Relaxed point defects in NbKW6S14 (P-6)

Each is one defect in a periodic cell, named by the atoms that it adds and removes. Nearby atoms may have rearranged, and its site needn't be the most stable one. Unless it was free, the lattice is the bulk crystal's, which may come from another functional.

W in place of one S atom (K3Nb3S41W19, charge -4), loosely relaxed in r2SCAN+rVV10:
66
Lattice="8.4564 0 -8.0969 -4.2282 7.3235 -8.0969 4.2282 7.3235 8.0969" pbc="T T T"
K 4.21 7.463 -12.181
S 5.282 5.814 -9.859
S 2.305 6.911 -9.718
S -0.627 7.964 -9.685
S 4.896 9.137 -9.68
S 6.067 2.787 -9.632
S 7.264 11.155 -9.617
W 6.996 6.3 -8.234
Nb 4.166 7.31 -8.158
Nb 8.462 0.03 -8.059
W 4.796 4.177 -8.129
W 1.786 5.18 -8.111
W -1.184 6.263 -8.083
W 1.18 8.33 -8.138
W 6.68 9.396 -8.081
W 3.644 10.467 -8.119
W 6.049 12.557 -8.068
W 7.861 3.255 -8.035
W 8.657 5.55 -6.769
S 5.365 5.887 -6.553
S 2.333 6.936 -6.56
S 4.836 9.092 -6.554
S 1.837 10.061 -6.585
S 9.119 1.9 -6.517
S 6.063 2.843 -6.515
S 3.016 3.829 -6.542
S -0.006 4.842 -6.531
S -2.969 5.894 -6.501
S -0.601 8.014 -6.55
S 7.243 11.145 -6.493
S 4.238 12.188 -6.534
S 6.589 14.306 -6.495
S 7.846 7.944 -6.442
K 4.133 7.312 -4.029
S 3.164 3.684 -1.753
S 6.101 2.729 -1.601
S 0.004 4.915 -1.571
S 8.501 4.89 -1.56
S 5.506 5.895 -1.588
S 1.795 10.126 -1.605
S 7.218 11.113 -1.569
S 0.613 1.833 -1.54
S 2.316 6.982 -1.527
S 10.831 6.983 -1.529
S -0.561 8.037 -1.539
S 7.842 8.038 -1.538
S 4.817 9.079 -1.544
S 4.185 12.134 -1.533
S 1.235 13.19 -1.515
W 4.893 4.117 -0.064
W 2.018 5.03 -0.11
W 2.493 2.099 -0.04
W 7.29 6.267 -0.001
Nb 4.205 7.276 0.012
W 9.647 8.391 0.026
W 6.625 9.423 0.015
W 3.521 10.416 0.045
W 1.24 8.543 0.073
W 0.642 11.443 0.058
S 3.142 3.766 1.542
S 5.499 5.83 1.548
S 2.3 6.881 1.632
S 7.831 8.024 1.567
S 4.83 9.078 1.6
S 1.818 10.153 1.74
K 4.241 7.312 4.072

W in place of one S atom (K3Nb3S41W19, charge +1, atomic moments summing to 0.9 μB), loosely relaxed in r2SCAN+rVV10:
66
Lattice="8.4564 0 -8.0969 -4.2282 7.3235 -8.0969 4.2282 7.3235 8.0969" pbc="T T T"
K 4.207 7.358 -12.131
S 5.977 2.76 -9.679
S 5.438 5.86 -9.68
S 2.37 6.954 -9.611
S -0.59 8.001 -9.628
S 4.849 9.12 -9.622
S 7.26 11.179 -9.617
W 7.84 3.213 -8.19
W 7.3 6.267 -8.201
Nb 8.454 0.038 -8.056
W 4.826 4.149 -8.103
W 1.799 5.209 -8.053
W -1.187 6.282 -8.054
Nb 4.256 7.305 -8.061
W 1.196 8.367 -8.058
W 6.663 9.429 -8.078
W 3.615 10.475 -8.058
W 6.03 12.537 -8.058
S 6.064 2.802 -6.566
S 7.856 7.973 -6.556
S 9.079 1.947 -6.524
S 3.038 3.837 -6.513
S -0.003 4.884 -6.491
S 5.594 5.816 -6.522
S -2.985 5.906 -6.493
S 2.374 6.953 -6.495
S -0.617 8.036 -6.513
S 4.864 9.121 -6.504
S 1.805 10.099 -6.508
S 7.258 11.156 -6.506
S 4.226 12.203 -6.501
S 6.576 14.297 -6.503
W 8.433 4.892 -6.359
K 4.249 7.325 -4.028
S 0.001 4.884 -1.717
S 0.649 1.788 -1.578
S 3.07 3.804 -1.581
S 2.359 6.999 -1.566
S -0.596 8.084 -1.594
S 6.052 2.765 -1.521
S 8.455 4.879 -1.52
S 5.472 5.884 -1.526
S 10.815 6.959 -1.525
S 7.819 8.02 -1.522
S 4.834 9.12 -1.514
S 1.817 10.14 -1.525
S 7.221 11.155 -1.525
S 4.225 12.207 -1.512
S 1.242 13.227 -1.512
W 1.744 5.184 -0.086
W 2.448 2.106 -0.005
W 4.838 4.158 0.018
W 7.263 6.275 0.038
Nb 4.203 7.311 0.038
W 1.181 8.392 -0.003
W 9.632 8.371 0.015
W 6.644 9.425 0.04
W 3.607 10.485 0.045
W 0.608 11.503 0.042
S 2.983 3.846 1.537
S 5.467 5.867 1.594
S 2.25 6.906 1.566
S 7.84 8.026 1.589
S 4.834 9.116 1.605
S 1.801 10.098 1.585
K 4.214 7.297 4.066

W in place of one S atom (K3Nb3S41W19, charge -1, atomic moments summing to 0.7 μB), relaxed in r2SCAN+rVV10:
66
Lattice="8.4564 0 -8.0969 -4.2282 7.3235 -8.0969 4.2282 7.3235 8.0969" pbc="T T T"
Nb 4.249 7.334 -16.099
K 4.185 7.343 -12.071
S 6.075 2.784 -9.604
S 5.455 5.902 -9.615
S 2.306 6.968 -9.61
S -0.696 8.017 -9.59
S 4.819 9.127 -9.588
S 7.267 11.164 -9.589
W -1.102 6.017 -8.184
W 7.874 3.185 -8.062
W 4.86 4.165 -8.058
W 1.805 5.147 -8.108
W 7.257 6.3 -8.07
Nb 4.179 7.319 -8.04
W 1.084 8.36 -8.039
W 6.643 9.437 -8.041
W 3.577 10.48 -8.04
W 6.046 12.53 -8.028
W -1.294 7.892 -6.694
S 6.079 2.793 -6.496
S 3.049 3.822 -6.527
S 0.051 4.767 -6.542
S 8.485 4.934 -6.532
S 5.474 5.889 -6.494
S 2.236 6.929 -6.498
S 7.847 8.038 -6.511
S 4.816 9.126 -6.477
S 1.708 10.087 -6.506
S 7.289 11.159 -6.485
S 4.223 12.198 -6.483
S 6.594 14.282 -6.464
S 9.155 1.844 -6.441
S -2.896 5.893 -6.439
K 4.171 7.244 -4.049
S 3.091 4.02 -1.694
S 4.351 12.068 -1.707
S -0.028 4.911 -1.55
S 5.547 5.897 -1.564
S 2.344 7.031 -1.582
S 4.915 9.076 -1.594
S 1.797 10.111 -1.56
S 0.58 1.809 -1.545
S 6.012 2.744 -1.512
S 8.482 4.861 -1.502
S 10.853 6.953 -1.488
S 7.908 8.016 -1.528
S -0.651 8.053 -1.527
S 7.321 11.144 -1.55
S 1.21 13.2 -1.542
W 2.402 2.38 -0.085
W 4.833 4.211 -0.014
W 1.808 5.294 -0.035
W 7.309 6.282 0.032
Nb 4.253 7.323 -0.02
W 1.181 8.401 0.004
W 6.701 9.414 0.003
W 3.66 10.42 -0.044
W 0.642 11.49 0.036
W 9.681 8.377 0.054
S 3.042 3.968 1.549
S 2.368 7.001 1.55
S 5.496 5.899 1.564
S 7.865 8.033 1.589
S 4.882 9.094 1.55
S 1.863 10.087 1.554
K 4.234 7.321 4.063

W in place of one S atom (K3Nb3S41W19, charge -3, atomic moments summing to 0.7 μB), relaxed in r2SCAN+rVV10:
66
Lattice="8.4564 0 -8.0969 -4.2282 7.3235 -8.0969 4.2282 7.3235 8.0969" pbc="T T T"
Nb 4.238 7.335 -16.082
K 4.245 7.348 -12.08
S 6.067 2.78 -9.618
S 5.465 5.896 -9.609
S 2.315 6.97 -9.615
S -0.716 8.029 -9.579
S 4.821 9.127 -9.586
S 7.266 11.163 -9.586
W -1.101 5.999 -8.194
W 7.853 3.145 -8.069
W 4.869 4.157 -8.056
W 1.809 5.153 -8.11
W 7.267 6.301 -8.069
Nb 4.187 7.315 -8.038
W 1.084 8.359 -8.032
W 6.645 9.436 -8.037
W 3.577 10.482 -8.038
W 6.035 12.53 -8.025
W -1.359 7.894 -6.769
S 6.077 2.789 -6.478
S 3.051 3.819 -6.526
S 0.056 4.774 -6.544
S 8.493 4.915 -6.543
S 5.485 5.885 -6.49
S 2.237 6.932 -6.498
S 7.854 8.036 -6.507
S 4.815 9.122 -6.472
S 1.705 10.08 -6.506
S 7.287 11.164 -6.481
S 4.217 12.197 -6.477
S 6.574 14.273 -6.453
S 9.134 1.811 -6.379
S -2.9 5.932 -6.386
K 4.159 7.235 -4.055
S 3.102 4.041 -1.717
S 4.372 12.065 -1.719
S 0.562 1.795 -1.557
S 5.543 5.898 -1.569
S 2.346 7.045 -1.589
S 4.928 9.07 -1.603
S 1.804 10.127 -1.551
S 6.007 2.739 -1.514
S -0.022 4.901 -1.548
S 8.475 4.86 -1.506
S 10.839 6.947 -1.492
S 7.914 8.007 -1.527
S -0.646 8.052 -1.525
S 7.326 11.142 -1.549
S 1.206 13.212 -1.548
W 2.367 2.421 -0.112
W 4.831 4.21 -0.019
W 1.839 5.301 -0.042
W 7.301 6.276 0.034
Nb 4.253 7.329 -0.02
W 1.186 8.407 0.006
W 6.706 9.403 0.004
W 3.694 10.421 -0.048
W 0.632 11.521 0.034
W 9.686 8.382 0.057
S 3.039 3.967 1.549
S 1.873 10.109 1.542
S 5.487 5.896 1.567
S 2.371 7.006 1.556
S 7.869 8.026 1.593
S 4.891 9.092 1.558
K 4.232 7.317 4.069

S in place of one Nb atom (K3Nb2S43W18, charge -3), loosely relaxed in r2SCAN+rVV10:
66
Lattice="8.4564 0 -8.0969 -4.2282 7.3235 -8.0969 4.2282 7.3235 8.0969" pbc="T T T"
K 4.311 7.356 -12.203
S 5.49 5.925 -9.659
S 2.347 6.957 -9.666
S 4.869 9.149 -9.668
S 6.043 2.825 -9.641
S -0.662 8.01 -9.648
S 7.288 11.229 -9.622
W 7.846 3.204 -8.095
W 4.841 4.204 -8.098
W 1.79 5.193 -8.105
W -1.19 6.236 -8.103
W 7.291 6.311 -8.094
Nb 4.226 7.349 -8.1
W 1.159 8.358 -8.104
W 6.669 9.478 -8.096
W 3.618 10.484 -8.099
W 5.991 12.614 -8.097
S 8.046 14.092 -8.097
S 6.04 2.825 -6.552
S -3.062 5.807 -6.636
S -0.659 8.007 -6.555
S 7.29 11.231 -6.572
S 9.054 1.833 -6.542
S 3.034 3.854 -6.54
S -0.009 4.856 -6.537
S 8.464 4.914 -6.532
S 5.486 5.925 -6.534
S 2.339 6.955 -6.546
S 7.87 8.061 -6.541
S 4.867 9.149 -6.527
S 1.808 10.081 -6.548
S 4.218 12.213 -6.537
S 6.458 14.385 -6.48
K 4.199 7.343 -4.054
S 1.916 9.99 -1.682
S 0.597 1.837 -1.554
S 6.037 2.763 -1.555
S 3.031 3.829 -1.553
S 0.009 4.915 -1.557
S 8.447 4.89 -1.562
S 5.48 5.866 -1.575
S 2.378 6.938 -1.56
S 10.684 7.061 -1.618
S 7.797 8.03 -1.588
S 4.87 9.107 -1.567
S 7.266 11.174 -1.565
S 4.217 12.177 -1.572
S -0.586 8.06 -1.549
S 1.163 13.13 -1.469
W 2.408 2.101 -0.001
W 4.84 4.16 0
W 1.81 5.206 0.006
W 7.254 6.283 -0.001
Nb 4.248 7.303 0.001
W 1.273 8.401 0.004
W 9.529 8.458 0
W 6.661 9.427 -0.002
W 3.606 10.429 -0.003
W 0.773 11.208 -0.002
S 3.034 3.825 1.556
S 5.48 5.866 1.575
S 2.386 6.94 1.574
S 7.795 8.031 1.586
S 4.87 9.11 1.562
S 1.919 9.996 1.681
K 4.295 7.371 4.109

S in place of one W atom (K3Nb3S43W17, charge -4), loosely relaxed in r2SCAN+rVV10:
66
Lattice="8.4564 0 -8.0969 -4.2282 7.3235 -8.0969 4.2282 7.3235 8.0969" pbc="T T T"
K 4.278 7.344 -12.167
S 5.991 2.784 -9.698
S 5.491 5.895 -9.669
S 2.36 6.934 -9.688
S 4.849 9.132 -9.653
S -0.661 7.946 -9.592
S 7.286 11.188 -9.65
Nb 8.421 0.075 -8.097
W 7.707 3.239 -8.102
W 4.838 4.154 -8.104
W 1.779 5.168 -8.105
W -1.011 6.015 -8.1
W 7.282 6.327 -8.097
Nb 4.221 7.309 -8.1
W 1.205 8.336 -8.104
W 6.663 9.461 -8.089
W 3.599 10.474 -8.093
W 6.034 12.539 -8.092
S 8.48 4.937 -6.563
S -2.94 5.939 -6.554
S -0.658 7.946 -6.615
S 1.778 10.086 -6.556
S 8.925 1.914 -6.471
S 5.99 2.788 -6.506
S 3.042 3.832 -6.546
S 5.489 5.89 -6.535
S 2.354 6.932 -6.526
S 7.85 8.07 -6.533
S 4.843 9.123 -6.529
S 7.287 11.19 -6.53
S 4.23 12.198 -6.535
S 6.573 14.294 -6.53
S 0.099 4.788 -6.413
K 4.193 7.216 -4.038
S 4.322 12.11 -1.694
S 0.468 1.909 -1.638
S 3.038 3.938 -1.572
S 8.461 4.872 -1.554
S 5.504 5.89 -1.562
S 2.367 7.021 -1.566
S 10.8 6.964 -1.563
S 7.846 8.022 -1.571
S -0.606 8.076 -1.553
S 4.875 9.114 -1.575
S 1.837 10.134 -1.558
S 7.27 11.153 -1.567
S 6.012 2.768 -1.544
S 0.026 4.94 -1.535
S 1.285 13.256 -1.539
S 2.069 1.527 -0.013
W 4.834 4.187 0
W 1.837 5.288 0.002
W 7.288 6.29 0.001
Nb 4.24 7.333 0.001
W 1.209 8.414 0.006
W 9.627 8.394 -0.002
W 6.677 9.42 -0.005
W 3.689 10.519 -0.003
W 0.636 11.529 0.005
S 3.038 3.933 1.57
S 5.503 5.89 1.563
S 2.373 7.018 1.577
S 7.845 8.028 1.566
S 4.879 9.118 1.567
S 1.843 10.136 1.565
K 4.256 7.264 4.06

One interstitial K atom (K9Nb8S112W48, charge +1), relaxed in r2SCAN+rVV10:
177
Lattice="0 0 -16.1939 -8.4564 -14.647 0 -16.9129 0 0" pbc="T T T"
S -21.766 -13.957 -14.675
S -19.311 -11.87 -14.676
S -22.347 -10.789 -14.675
S -13.299 -13.941 -14.644
S -16.285 -12.839 -14.641
S -7.834 -12.845 -14.641
S -10.872 -11.873 -14.643
S -13.877 -10.803 -14.643
S -16.909 -9.763 -14.644
S -8.46 -9.761 -14.644
S -19.892 -8.764 -14.64
S -11.431 -8.766 -14.634
S -14.561 -7.688 -14.634
S -6.107 -7.683 -14.64
S -17.531 -6.619 -14.643
S -9.075 -6.615 -14.642
S -12.063 -5.516 -14.634
S -3.607 -5.511 -14.644
S -15.102 -4.551 -14.643
S -6.646 -4.547 -14.644
S -18.109 -3.482 -14.644
S -9.652 -3.478 -14.643
S -12.686 -2.445 -14.644
S -4.229 -2.441 -14.642
S -15.662 -1.447 -14.641
S -7.198 -1.444 -14.645
S -10.329 -0.361 -14.64
S -1.88 -0.368 -14.645
K -21.139 -12.206 -12.147
K -12.685 -7.323 -12.147
K -4.232 -7.208 -12.147
K -8.355 -0.054 -12.146
K -0.097 -0.06 -12.147
S -16.285 -12.839 -9.651
S -7.836 -12.844 -9.652
S -19.891 -8.762 -9.652
S -11.431 -8.765 -9.658
S -14.561 -7.688 -9.659
S -6.107 -7.683 -9.652
S -12.063 -5.516 -9.658
S -15.662 -1.447 -9.651
S -10.328 -0.363 -9.651
S -21.765 -13.958 -9.617
S -13.299 -13.941 -9.648
S -19.311 -11.87 -9.616
S -10.872 -11.872 -9.649
S -22.347 -10.789 -9.617
S -13.877 -10.803 -9.649
S -16.909 -9.762 -9.648
S -8.46 -9.761 -9.648
S -17.531 -6.618 -9.649
S -9.075 -6.615 -9.65
S -3.607 -5.511 -9.647
S -15.102 -4.551 -9.649
S -6.646 -4.546 -9.648
S -18.109 -3.482 -9.648
S -9.651 -3.479 -9.649
S -12.686 -2.445 -9.648
S -4.228 -2.44 -9.649
S -7.198 -1.444 -9.647
S -1.88 -0.368 -9.647
W -19.953 -13.604 -8.074
W -11.501 -13.596 -8.089
W -22.947 -12.536 -8.074
W -14.478 -12.535 -8.09
W -17.513 -11.484 -8.08
W -9.074 -11.487 -8.09
W -20.526 -10.477 -8.075
W -12.071 -10.483 -8.093
W -15.109 -9.434 -8.092
W -6.667 -9.424 -8.081
W -18.097 -8.367 -8.09
W -9.645 -8.366 -8.092
Nb -12.685 -7.323 -8.095
Nb -4.232 -7.32 -8.087
W -15.729 -6.275 -8.094
W -7.275 -6.27 -8.091
W -18.71 -5.212 -8.09
W -10.256 -5.211 -8.094
W -13.302 -4.168 -8.092
W -4.848 -4.161 -8.088
W -16.303 -3.164 -8.09
W -7.845 -3.161 -8.089
W -10.884 -2.114 -8.09
W -2.429 -2.116 -8.088
W -13.875 -1.061 -8.08
W -5.41 -1.044 -8.088
Nb -8.452 0.001 -8.086
Nb -0.002 -0.004 -8.087
S -21.762 -13.948 -6.524
S -13.299 -13.939 -6.531
S -16.28 -12.84 -6.522
S -7.841 -12.84 -6.522
S -19.321 -11.871 -6.524
S -10.873 -11.87 -6.534
S -22.341 -10.796 -6.524
S -13.875 -10.801 -6.535
S -16.906 -9.757 -6.526
S -8.466 -9.761 -6.526
S -19.885 -8.76 -6.523
S -11.433 -8.765 -6.531
S -14.559 -7.687 -6.53
S -6.109 -7.679 -6.523
S -17.528 -6.618 -6.534
S -9.077 -6.615 -6.535
S -12.062 -5.518 -6.53
S -3.606 -5.513 -6.527
S -15.102 -4.553 -6.535
S -6.648 -4.547 -6.532
S -18.108 -3.483 -6.531
S -9.653 -3.481 -6.534
S -12.682 -2.45 -6.526
S -4.228 -2.44 -6.527
S -15.665 -1.451 -6.522
S -7.2 -1.444 -6.527
S -10.329 -0.369 -6.522
S -1.879 -0.366 -6.527
K -12.684 -7.323 -4.049
K -4.229 -7.306 -4.05
K -8.441 -0.008 -4.049
K -0.015 -0.009 -4.05
S -21.762 -13.948 -1.575
S -13.299 -13.939 -1.567
S -16.281 -12.84 -1.576
S -7.841 -12.841 -1.576
S -19.321 -11.871 -1.575
S -10.873 -11.871 -1.564
S -22.341 -10.797 -1.574
S -13.875 -10.802 -1.563
S -16.906 -9.757 -1.572
S -8.466 -9.761 -1.572
S -19.885 -8.76 -1.576
S -11.433 -8.765 -1.567
S -14.559 -7.687 -1.568
S -6.109 -7.679 -1.576
S -17.529 -6.618 -1.564
S -9.077 -6.615 -1.563
S -12.063 -5.518 -1.567
S -3.606 -5.513 -1.571
S -15.102 -4.553 -1.563
S -6.648 -4.547 -1.566
S -18.108 -3.483 -1.566
S -9.653 -3.481 -1.564
S -12.683 -2.45 -1.572
S -4.228 -2.441 -1.571
S -15.665 -1.451 -1.576
S -7.2 -1.444 -1.571
S -10.329 -0.369 -1.576
S -1.879 -0.366 -1.572
Nb -16.909 -14.645 -0.011
W -19.953 -13.603 -0.024
W -11.501 -13.596 -0.009
W -22.947 -12.536 -0.025
W -14.478 -12.535 -0.008
W -17.513 -11.484 -0.018
W -9.074 -11.488 -0.008
W -20.526 -10.477 -0.024
W -12.071 -10.483 -0.005
W -15.109 -9.434 -0.006
W -6.667 -9.424 -0.018
W -18.098 -8.368 -0.008
W -9.645 -8.367 -0.006
Nb -12.685 -7.323 -0.003
Nb -4.232 -7.32 -0.011
W -15.729 -6.276 -0.005
W -7.275 -6.27 -0.007
W -18.71 -5.213 -0.009
W -10.256 -5.211 -0.005
W -13.302 -4.168 -0.006
W -4.848 -4.162 -0.01
W -16.303 -3.165 -0.007
W -7.845 -3.161 -0.009
W -10.884 -2.113 -0.008
W -2.429 -2.116 -0.01
W -13.875 -1.061 -0.018
W -5.41 -1.044 -0.01
Nb -0.002 -0.004 -0.012

Nb in place of one W atom (K8Nb9S112W47, charge -1), relaxed in r2SCAN+rVV10:
176
Lattice="0 0 -16.1939 -8.4564 -14.647 0 -16.9129 0 0" pbc="T T T"
S -21.725 -13.978 -14.612
S -13.311 -13.94 -14.636
S -16.296 -12.838 -14.63
S -7.886 -12.844 -14.606
S -19.335 -11.871 -14.642
S -10.889 -11.869 -14.636
S -22.322 -10.751 -14.613
S -13.888 -10.802 -14.636
S -16.916 -9.762 -14.635
S -8.455 -9.762 -14.639
S -19.878 -8.751 -14.631
S -11.432 -8.768 -14.632
S -14.562 -7.687 -14.631
S -6.104 -7.67 -14.63
S -17.527 -6.609 -14.636
S -9.072 -6.619 -14.637
S -12.058 -5.521 -14.63
S -3.603 -5.508 -14.63
S -15.097 -4.547 -14.636
S -6.643 -4.544 -14.635
S -18.106 -3.473 -14.637
S -9.647 -3.485 -14.635
S -12.678 -2.452 -14.633
S -4.232 -2.438 -14.632
S -15.657 -1.441 -14.633
S -7.202 -1.444 -14.629
S -10.321 -0.374 -14.63
S -1.89 -0.365 -14.63
K -16.916 -14.645 -12.163
K -12.684 -7.326 -12.163
K -4.231 -7.33 -12.166
K -0.004 -0.007 -12.168
S -21.759 -13.943 -9.654
S -13.302 -13.943 -9.654
S -16.292 -12.842 -9.661
S -7.835 -12.842 -9.662
S -19.331 -11.874 -9.654
S -10.874 -11.874 -9.653
S -22.337 -10.806 -9.654
S -13.88 -10.805 -9.653
S -16.914 -9.766 -9.656
S -8.457 -9.766 -9.656
S -19.889 -8.768 -9.661
S -11.432 -8.767 -9.661
S -14.561 -7.689 -9.661
S -6.104 -7.69 -9.662
S -17.531 -6.619 -9.653
S -9.074 -6.62 -9.654
S -12.063 -5.518 -9.661
S -3.607 -5.519 -9.662
S -15.102 -4.55 -9.653
S -6.646 -4.551 -9.653
S -18.108 -3.481 -9.653
S -9.652 -3.482 -9.653
S -12.686 -2.442 -9.656
S -4.229 -2.442 -9.656
S -15.66 -1.443 -9.661
S -7.205 -1.443 -9.661
S -10.333 -0.366 -9.661
S -1.876 -0.365 -9.662
W -19.958 -13.599 -8.097
W -11.501 -13.6 -8.097
W -22.941 -12.538 -8.097
W -14.484 -12.538 -8.097
W -17.531 -11.49 -8.097
W -9.073 -11.491 -8.097
W -20.53 -10.486 -8.097
W -12.073 -10.486 -8.097
W -15.113 -9.437 -8.097
W -6.656 -9.438 -8.097
W -18.1 -8.37 -8.097
W -9.643 -8.371 -8.097
Nb -12.686 -7.325 -8.097
Nb -4.23 -7.326 -8.097
W -15.729 -6.276 -8.097
W -7.273 -6.276 -8.097
W -18.713 -5.214 -8.097
W -10.255 -5.214 -8.097
W -13.302 -4.167 -8.097
W -4.845 -4.167 -8.097
W -16.301 -3.161 -8.097
W -7.845 -3.162 -8.097
W -10.885 -2.114 -8.097
W -2.428 -2.113 -8.097
W -13.871 -1.046 -8.097
W -5.415 -1.047 -8.097
Nb -8.458 -0.001 -8.097
Nb -0.001 -0.001 -8.097
S -21.759 -13.943 -6.539
S -13.303 -13.943 -6.54
S -16.292 -12.842 -6.532
S -7.835 -12.842 -6.531
S -19.331 -11.874 -6.54
S -10.874 -11.874 -6.54
S -22.337 -10.806 -6.54
S -13.88 -10.805 -6.54
S -16.914 -9.766 -6.537
S -8.457 -9.766 -6.537
S -19.889 -8.767 -6.532
S -11.432 -8.767 -6.532
S -14.561 -7.689 -6.532
S -6.104 -7.69 -6.532
S -17.531 -6.619 -6.54
S -9.074 -6.62 -6.54
S -12.063 -5.518 -6.532
S -3.607 -5.519 -6.532
S -15.102 -4.55 -6.54
S -6.646 -4.551 -6.54
S -18.108 -3.481 -6.54
S -9.652 -3.482 -6.54
S -12.686 -2.442 -6.537
S -4.229 -2.443 -6.537
S -15.66 -1.443 -6.532
S -7.205 -1.443 -6.532
S -10.333 -0.366 -6.532
S -1.876 -0.365 -6.532
K -12.684 -7.326 -4.029
K -4.23 -7.33 -4.027
K -8.46 0.001 -4.029
K -0.003 -0.006 -4.024
S -21.726 -13.978 -1.58
S -13.31 -13.94 -1.558
S -16.296 -12.837 -1.563
S -7.885 -12.845 -1.585
S -19.336 -11.871 -1.551
S -10.888 -11.87 -1.557
S -22.322 -10.752 -1.58
S -13.887 -10.802 -1.557
S -16.916 -9.762 -1.559
S -8.454 -9.763 -1.554
S -19.878 -8.752 -1.563
S -11.432 -8.768 -1.562
S -14.562 -7.687 -1.563
S -6.103 -7.67 -1.564
S -17.527 -6.609 -1.557
S -9.072 -6.619 -1.558
S -12.058 -5.521 -1.564
S -3.603 -5.508 -1.564
S -15.097 -4.547 -1.557
S -6.643 -4.544 -1.559
S -18.105 -3.473 -1.555
S -9.648 -3.485 -1.558
S -12.678 -2.452 -1.56
S -4.232 -2.438 -1.561
S -15.657 -1.44 -1.558
S -7.202 -1.444 -1.565
S -10.322 -0.374 -1.563
S -1.889 -0.365 -1.562
W -19.945 -13.609 0.001
W -11.514 -13.596 0.001
Nb -22.938 -12.535 0.001
W -14.49 -12.534 0
W -17.534 -11.486 0
W -9.093 -11.486 0.001
W -20.525 -10.464 0
W -12.084 -10.484 0
W -15.117 -9.434 0
W -6.652 -9.413 0
W -18.093 -8.357 0
W -9.642 -8.367 0
Nb -12.685 -7.325 0
Nb -4.225 -7.312 0
W -15.726 -6.269 0
W -7.271 -6.263 0
W -18.708 -5.204 0
W -10.25 -5.216 0
W -13.295 -4.172 0
W -4.845 -4.159 0
W -16.297 -3.159 0.001
W -7.843 -3.161 0
W -10.877 -2.121 0
W -2.436 -2.111 0.001
W -13.859 -1.058 0.001
W -5.417 -1.044 0
Nb -8.453 -0.003 0
Nb -0.014 -0.003 0.001
